Relaxed crystal structures

ZrOS (P213), relaxed in r2SCAN:
{"group": "P2_13", "cell": {"a": 5.723}, "sites": [["Zr", "4a", 0.0713, 0.0713, 0.0713], ["S", "4a", 0.3321, 0.3321, 0.3321], ["O", "4a", 0.655, 0.655, 0.655]]}

Zr2O3I2 (C2/m), relaxed in r2SCAN:
{"group": "C2/m", "cell": {"a": 13.58, "b": 3.69, "c": 12.568, "beta": 112.98}, "sites": [["Zr", "4i", 0.9898, 0, 0.1685], ["Zr", "4i", 0.6765, 0, 0.0658], ["O", "4i", 0.4631, 0, 0.0893], ["O", "4i", 0.8189, 0, 0.042], ["O", "4i", 0.1203, 0, 0.12], ["I", "4i", 0.608, 0, 0.365], ["I", "4i", 0.8467, 0, 0.2996]]}

Zr3O5Cl2 (C2/m), relaxed in r2SCAN:
{"group": "C2/m", "cell": {"a": 12.319, "b": 3.597, "c": 13.667, "beta": 98.28}, "sites": [["Zr", "4i", 0.3783, 0, 0.0535], ["Zr", "4i", 0.1185, 0, 0.1706], ["Zr", "4i", 0.8502, 0, 0.2716], ["O", "4i", 0.1844, 0, 0.0293], ["O", "4i", 0.937, 0, 0.1446], ["O", "4i", 0.5531, 0, 0.0819], ["O", "4i", 0.6823, 0, 0.2359], ["O", "4i", 0.314, 0, 0.1959], ["Cl", "4i", 0.3338, 0, 0.4087], ["Cl", "4i", 0.0497, 0, 0.3476]]}

PbZrO3 (R3c), relaxed in r2SCAN:
{"group": "R3c", "cell": {"a": 5.884, "c": 14.584}, "sites": [["Pb", "6a", 0, 0, 0.286], ["Zr", "6a", 0, 0, 0.012], ["O", "18b", 0.1392, 0.3498, 0.0785]]}

PbZrO3 (Pbam), relaxed in r2SCAN:
{"group": "Pbam", "cell": {"a": 5.916, "b": 11.826, "c": 8.221}, "sites": [["Pb", "4g", 0.6938, 0.1241, 0], ["Pb", "4h", 0.7031, 0.1299, 0.5], ["Zr", "8i", 0.2398, 0.1239, 0.2496], ["O", "4g", 0.2766, 0.1554, 0], ["O", "4h", 0.3016, 0.0967, 0.5], ["O", "8i", 0.033, 0.2618, 0.2796], ["O", "4f", 0, 0.5, 0.2035], ["O", "4e", 0, 0, 0.2312]]}

Zr2O3S (P21), relaxed in r2SCAN:
{"group": "P2_1", "cell": {"a": 5.576, "b": 5.837, "c": 5.351, "beta": 97.81}, "sites": [["Zr", "2a", 0.0219, 0.05, 0.8043], ["Zr", "2a", 0.5316, 0.3725, 0.6449], ["S", "2a", 0.3492, 0.2957, 0.0759], ["O", "2a", 0.8376, 0.3191, 0.9202], ["O", "2a", 0.7268, 0.5993, 0.4355], ["O", "2a", 0.2587, 0.608, 0.5026]]}

PbZrO3 (P21/c), relaxed in r2SCAN:
{"group": "P2_1/c", "cell": {"a": 10.694, "b": 5.295, "c": 5.449, "beta": 94.36}, "sites": [["Pb", "4e", 0.3526, 0.9661, 0.7261], ["Zr", "4e", 0.1297, 0.0391, 0.1874], ["O", "4e", 0.0298, 0.3212, 0.3503], ["O", "4e", 0.214, 0.7574, 0.4406], ["O", "4e", 0.2593, 0.2518, 0.4751]]}

ZrSnO3 (P21/c), relaxed in r2SCAN:
{"group": "P2_1/c", "cell": {"a": 10.205, "b": 5.246, "c": 5.355, "beta": 94.62}, "sites": [["Sn", "4e", 0.3641, 0.9729, 0.7273], ["Zr", "4e", 0.1374, 0.0366, 0.1865], ["O", "4e", 0.0318, 0.3242, 0.3456], ["O", "4e", 0.2302, 0.7504, 0.4422], ["O", "4e", 0.2719, 0.2446, 0.4735]]}

ZrGeO3 (P21/c), relaxed in r2SCAN:
{"group": "P2_1/c", "cell": {"a": 10.28, "b": 5.14, "c": 5.376, "beta": 99.4}, "sites": [["Ge", "4e", 0.3671, 0.9446, 0.7044], ["Zr", "4e", 0.1144, 0.0408, 0.291], ["O", "4e", -0.0226, 0.2548, 0.4685], ["O", "4e", 0.2818, 0.7999, 0.3868], ["O", "4e", 0.2187, 0.173, 0.6503]]}

Zr3GeO7 (C2/c), relaxed in r2SCAN:
{"group": "C2/c", "cell": {"a": 41.068, "b": 5.192, "c": 5.353, "beta": 91.97}, "sites": [["Zr", "8f", 0.2779, 0.292, 0.2617], ["Zr", "8f", 0.3463, 0.208, 0.6118], ["Zr", "8f", 0.4022, 0.2919, 0.1365], ["Ge", "8f", 0.4647, 0.1942, 0.4859], ["O", "8f", 0.2439, 0.5061, 0.4828], ["O", "8f", 0.3041, 0.4257, 0.5929], ["O", "8f", 0.3202, 0.0746, 0.2799], ["O", "8f", 0.3682, 0.5034, 0.3523], ["O", "8f", 0.3801, 0.9912, 0.3935], ["O", "8f", 0.4276, 0.416, 0.4758], ["O", "8f", 0.4442, 0.0602, 0.1815]]}

ZrGeO3 (C2/c), relaxed in r2SCAN:
{"group": "C2/c", "cell": {"a": 20.656, "b": 5.141, "c": 5.375, "beta": 95.48}, "sites": [["Ge", "8f", 0.4311, 0.1949, 0.477], ["Zr", "8f", 0.3064, 0.2907, 0.7654], ["O", "8f", 0.2388, 0.5049, 0.5201], ["O", "8f", 0.3891, 0.0507, 0.753], ["O", "8f", 0.3578, 0.4228, 0.4574]]}

Zr3GeO7 (C2/c), relaxed in r2SCANh:
{"group": "C2/c", "cell": {"a": 41.31, "b": 5.237, "c": 5.145, "beta": 93.21}, "sites": [["Zr", "8f", 0.2781, 0.2845, 0.266], ["Zr", "8f", 0.3437, 0.7853, 0.2963], ["Zr", "8f", 0.3997, 0.7109, 0.8114], ["Ge", "8f", 0.462, 0.8022, 0.5022], ["O", "8f", 0.2446, 0.5112, 0.4993], ["O", "8f", 0.3014, 0.3774, 0.648], ["O", "8f", 0.3204, 0.8785, 0.6561], ["O", "8f", 0.3661, 0.4977, 0.5609], ["O", "8f", 0.3774, 0.0169, 0.5541], ["O", "8f", 0.4234, 0.6072, 0.464], ["O", "8f", 0.4432, 0.9148, 0.818]]}

Zr2SnO5 (P21/c), relaxed in r2SCANh:
{"group": "P2_1/c", "cell": {"a": 15.178, "b": 5.267, "c": 5.148, "beta": 89.99}, "sites": [["Zr", "4e", 0.0765, 0.033, 0.2529], ["Zr", "4e", 0.2538, 0.5291, 0.2605], ["Sn", "4e", 0.4085, 0.4786, 0.7537], ["O", "4e", 0.9858, 0.2611, 0.5025], ["O", "4e", 0.1409, 0.1305, 0.6206], ["O", "4e", 0.19, 0.6297, 0.6244], ["O", "4e", 0.3202, 0.2574, 0.5069], ["O", "4e", 0.3434, 0.7697, 0.5096]]}

Zr3GeO7 (P-1), relaxed in r2SCANh:
{"group": "P-1", "cell": {"a": 20.229, "b": 5.078, "c": 5.225, "alpha": 89.15, "beta": 92.6, "gamma": 90.36}, "sites": [["Zr", "2i", 0.058, 0.2546, 0.0417], ["Zr", "2i", 0.058, 0.7534, 0.4782], ["Zr", "2i", 0.1935, 0.2516, 0.5631], ["Zr", "2i", 0.192, 0.7607, 0.0051], ["Zr", "2i", 0.3091, 0.2769, 0.0799], ["Zr", "2i", 0.316, 0.7449, 0.56], ["Ge", "2i", 0.4337, 0.194, 0.4753], ["Ge", "2i", 0.4342, 0.7872, 1.0034], ["O", "2i", 0.9899, 0.5014, 0.2577], ["O", "2i", 0.9889, 0.003, 0.2367], ["O", "2i", 0.106, 0.6254, 0.1473], ["O", "2i", 0.1066, 0.1253, 0.3893], ["O", "2i", 0.1432, 0.6305, 0.6536], ["O", "2i", 0.1455, 0.1274, 0.8993], ["O", "2i", 0.2431, 0.5094, 0.2833], ["O", "2i", 0.2539, 0.5032, 0.7968], ["O", "2i", 0.2474, 0.0041, 0.3162], ["O", "2i", 0.2634, 0.0046, 0.8052], ["O", "2i", 0.3629, 0.4249, 0.4125], ["O", "2i", 0.371, 0.5446, 0.9064], ["O", "2i", 0.3777, -0.0318, 0.2342], ["O", "2i", 0.393, 0.992, 0.7244]]}

Zr2O3Se (P21), relaxed in r2SCAN:
{"group": "P2_1", "cell": {"a": 5.627, "b": 5.933, "c": 5.45, "beta": 98.31}, "sites": [["Zr", "2a", 0.0227, 0.05, 0.8045], ["Zr", "2a", 0.5383, 0.3679, 0.6329], ["Se", "2a", 0.3635, 0.2964, 0.0829], ["O", "2a", 0.8467, 0.3229, 0.9095], ["O", "2a", 0.7284, 0.596, 0.4326], ["O", "2a", 0.259, 0.6003, 0.4975]]}
